Relaxed crystal structures

NaGe3SbTe5 (R3m), relaxed in r2SCAN+rVV10:
{"group": "R3m", "cell": {"a": 4.247, "c": 54.719}, "sites": [["Na", "3a", 0, 0, 0], ["Ge", "3a", 0, 0, 0.1933], ["Ge", "3a", 0, 0, 0.3989], ["Ge", "3a", 0, 0, 0.7959], ["Sb", "3a", 0, 0, 0.596], ["Te", "3a", 0, 0, 0.1023], ["Te", "3a", 0, 0, 0.2965], ["Te", "3a", 0, 0, 0.4994], ["Te", "3a", 0, 0, 0.7053], ["Te", "3a", 0, 0, 0.8961]]}

GeSb2Se4 (R3m), relaxed in r2SCAN+rVV10:
{"group": "R3m", "cell": {"a": 3.989, "c": 39.599}, "sites": [["Ge", "3a", 0, 0, 0], ["Sb", "3a", 0, 0, 0.1415], ["Sb", "3a", 0, 0, 0.5707], ["Se", "3a", 0, 0, 0.2777], ["Se", "3a", 0, 0, 0.4356], ["Se", "3a", 0, 0, 0.6987], ["Se", "3a", 0, 0, 0.8571]]}

Ge3SbTe6 (P21/m), relaxed in r2SCAN+rVV10:
{"group": "P2_1/m", "cell": {"a": 12.288, "b": 4.156, "c": 12.806, "beta": 115.45}, "sites": [["Ge", "2e", 0.0092, 0.25, 0.1422], ["Ge", "2e", 0.3529, 0.25, 0.9274], ["Ge", "2e", 0.8252, 0.25, 0.557], ["Sb", "2e", 0.4078, 0.25, 0.3353], ["Te", "2e", 0.1422, 0.25, 0.9681], ["Te", "2e", 0.3746, 0.25, 0.5429], ["Te", "2e", 0.5619, 0.25, 0.8974], ["Te", "2e", 0.7203, 0.25, 0.2456], ["Te", "2e", 0.7848, 0.25, 0.7533], ["Te", "2e", 0.9844, 0.25, 0.3476]]}
